Relaxed surfaces of SrSnTeO6 (P312)

Miller indices refer to the conventional cell with roughly a = 5.4 Å, c = 5.4 Å. A slab's termination, or an adsorbate's site, needn't be the most stable one. Unless it was free, the lattice is the bulk crystal's, which may come from another functional.

A (0001) slab (36 O, 6 Sn, 6 Sr and 6 Te atoms), relaxed in r2SCAN:
54
Lattice="5.319 0 0 0 9.2128 0 0 0 31.5006" pbc="T T F"
Sr 5.256 9.167 8.178
O 3.2 0.049 9.227
O 3.639 2.685 9.178
O 3.818 6.466 9.217
O 1.068 1.675 9.259
O 0.657 4.717 9.273
O 0.978 7.453 9.308
Sn 5.3 3.113 10.307
Te 2.665 1.555 10.369
Te 5.317 6.124 10.359
Sn 2.681 7.637 10.438
O 4.269 1.676 11.447
O 1.727 2.851 11.43
O 2.012 0.099 11.472
O 4.596 4.693 11.455
O 1.576 6.276 11.498
O 4.431 7.453 11.505
Sr 0.01 0.02 13.074
Sr 2.649 4.588 13.061
O 3.321 0.084 14.646
O 1.085 1.698 14.647
O 3.596 2.829 14.648
O 0.661 4.695 14.653
O 3.72 6.285 14.652
O 0.913 7.446 14.651
Te 5.31 6.143 15.748
Sn 2.652 7.678 15.745
Te 2.669 1.536 15.752
Sn 0.007 3.072 15.755
O 1.998 0.089 16.848
O 4.258 1.679 16.849
O 1.747 2.84 16.849
O 4.658 4.69 16.855
O 1.574 6.304 16.854
O 4.382 7.436 16.852
Sr 2.649 4.626 18.427
Sr 0.01 9.194 18.439
O 3.383 0.086 20.045
O 1.084 1.669 20.003
O 3.547 2.847 19.996
O 0.647 4.705 20.029
O 3.71 6.283 20.054
O 0.933 7.458 20.07
Te 2.661 1.518 21.141
Sn 5.298 3.031 21.062
Te 5.313 6.161 21.132
Sn 2.678 7.72 21.194
O 2.003 0.111 22.228
O 1.682 2.847 22.192
O 1.591 6.282 22.241
O 4.16 1.86 22.284
O 4.779 4.655 22.273
O 4.339 7.292 22.323
Sr 2.723 4.561 23.322

A (0001) slab (18 O, 3 Sn, 3 Sr and 3 Te atoms), relaxed in r2SCAN with the first 9 atoms held:
27
Lattice="5.319 0 0 -2.6595 4.6064 0 0 0 29.9174" pbc="T T F"
O 3.322 0.086 13.067
O 1.073 1.687 13.067
O 3.584 2.834 13.067
Te 2.659 1.535 14.167
Sn 0 3.071 14.167
O 1.997 0.086 15.267
O 4.246 1.687 15.267
O 1.735 2.834 15.267
Sr 0 0 16.851
O 3.375 0.11 7.754
O 1.068 1.629 7.754
O 3.536 2.867 7.754
Sn 0 3.071 8.706
Te 2.659 1.535 8.798
O 2.052 0.068 9.939
O 4.234 1.743 9.939
O 1.692 2.796 9.939
Sr 0 0 11.313
O 3.389 0.081 18.649
O 1.035 1.631 18.649
O 3.555 2.894 18.649
Te 2.659 1.535 19.698
Sn 0 3.071 19.674
O 2.074 0.061 20.886
O 4.229 1.766 20.886
O 1.675 2.779 20.886
Sr 0 0 22.057

A (10-11) slab (18 O, 3 Sn, 3 Sr and 3 Te atoms), relaxed in r2SCAN with the first 9 atoms held:
27
Lattice="5.319 0 0 2.6595 7.0726 0 0 0 24.695" pbc="T T F"
O 6.243 4.12 11.195
O 7.316 6.999 11.219
Sn 2.659 5.109 11.732
O 3.732 3.372 12.066
Sr 2.659 1.072 12.315
O 4.395 5.789 12.629
Te 5.319 4.109 12.898
O 5.982 2.329 13.281
O 6.906 5.042 13.5
O 1.07 0.055 7.784
O 2.161 2.981 7.853
Sn 2.663 1.233 8.408
O 6.41 6.507 8.539
Sr 5.489 4.09 8.685
O 4.529 1.776 9.177
Te 0.059 0.048 9.388
O 3.32 5.309 9.811
O 1.622 0.925 10.162
O 3.707 1.001 14.608
O 4.688 4.002 14.77
Sn 5.382 2.12 15.235
O 1.103 0.336 15.542
Sr 2.587 5.168 15.717
Te 2.788 0.989 16.243
O 1.807 2.676 16.224
O 4.252 1.99 16.949
O 5.868 6.452 16.987

A (11-22) slab (36 O, 6 Sn, 6 Sr and 6 Te atoms), relaxed in r2SCAN:
54
Lattice="7.5561 0 0 0 9.2128 0 0 0 27.3351" pbc="T T F"
O 4.035 9.16 7.857
O 2.002 7.387 8.547
O 1.813 1.963 8.704
Sr 0.2 0.185 9.033
Sn 3.63 1.552 9.095
Te 3.684 7.782 9.132
O 5.6 7.483 9.184
O 5.689 1.736 9.385
O 6.149 4.481 9.574
O 3.682 6.297 10.373
O 3.418 9.144 10.414
O 3.807 3.064 10.48
Sr 1.805 4.53 10.702
Sn 5.724 6.106 10.733
Te 5.711 3.076 10.797
O 0.039 2.804 11.157
O 0.16 6.402 11.231
O 0.272 9.126 11.488
O 5.45 4.532 12.041
O 5.519 1.798 12.26
O 5.647 7.492 12.293
Te 7.529 7.652 12.705
Sn 7.509 1.508 12.762
Sr 3.822 9.203 12.866
O 1.872 7.536 13.081
O 1.961 1.716 13.237
O 2.181 4.475 13.349
O 7.179 9.081 13.987
O 7.399 6.322 14.098
O 7.489 2.929 14.254
Sr 5.539 4.597 14.47
Te 1.831 3.046 14.63
Sn 1.852 6.115 14.573
O 3.714 2.885 15.042
O 3.841 6.404 15.075
O 3.911 9.138 15.294
O 1.533 4.519 15.847
O 1.645 1.796 16.104
O 1.765 7.41 16.179
Te 3.65 7.683 16.538
Sn 3.636 1.5 16.602
Sr 0 9.136 16.634
O 5.943 4.538 16.921
O 5.553 7.671 16.855
O 5.679 1.691 16.962
O 3.212 9.087 17.761
O 3.672 6.343 17.95
O 3.76 2.877 18.151
Te 5.677 3.176 18.203
Sn 5.73 6.158 18.24
Sr 1.605 4.792 18.302
O 7.547 6.57 18.631
O 7.359 2.781 18.788
O 5.325 4.554 19.478

A (2-1-12) slab (36 O, 6 Sn, 6 Sr and 6 Te atoms), relaxed in r2SCAN:
54
Lattice="7.5561 0 0 0 9.2128 0 0 0 25.4524" pbc="T T F"
O 6.665 9.156 7.488
O 1.354 6.389 7.796
O 6.097 6.594 7.9
O 1.866 2.544 7.981
O 6.1 2.718 8.024
Sr 3.803 0.243 8.166
Sn 0.251 1.556 8.18
Te 0.108 7.643 8.21
O 1.411 9.027 8.495
O 4.472 4.478 9.549
Sr 1.959 4.479 9.578
Sn 5.643 6.134 9.842
O 4.177 7.612 9.846
O 4.318 1.77 9.857
Te 5.76 3.056 9.885
O 7.244 7.509 10.043
O 7.2 1.763 10.129
O 6.976 4.544 10.105
O 2.606 9.191 11.485
O 2.389 6.422 11.585
O 2.346 2.952 11.792
O 5.423 2.955 11.794
O 5.221 6.377 11.841
Te 3.824 7.718 11.763
Sr 0.079 0.037 11.871
Sn 3.88 1.57 11.871
O 5.105 9.136 12.092
O 0.715 4.53 13.36
O 0.598 1.771 13.611
Sr 5.741 4.644 13.582
Sn 1.939 6.177 13.582
Te 1.995 3.111 13.69
O 0.397 7.561 13.659
O 3.473 7.558 13.66
O 3.43 1.815 13.867
O 3.213 4.585 13.967
O 6.175 6.369 15.324
O 6.4 9.15 15.347
O 6.132 2.902 15.409
Sn 0.176 1.528 15.61
O 1.643 3.006 15.607
O 1.501 6.376 15.596
Te 0.059 7.663 15.567
O 1.347 9.084 15.903
Sr 3.86 9.086 15.875
O 4.409 4.42 16.958
Te 5.711 3.036 17.242
Sr 2.016 4.85 17.286
Sn 5.569 6.163 17.272
O 7.276 7.324 17.428
O 3.953 7.15 17.472
O 7.278 1.988 17.553
O 4.465 1.783 17.657
O 6.71 4.55 17.965
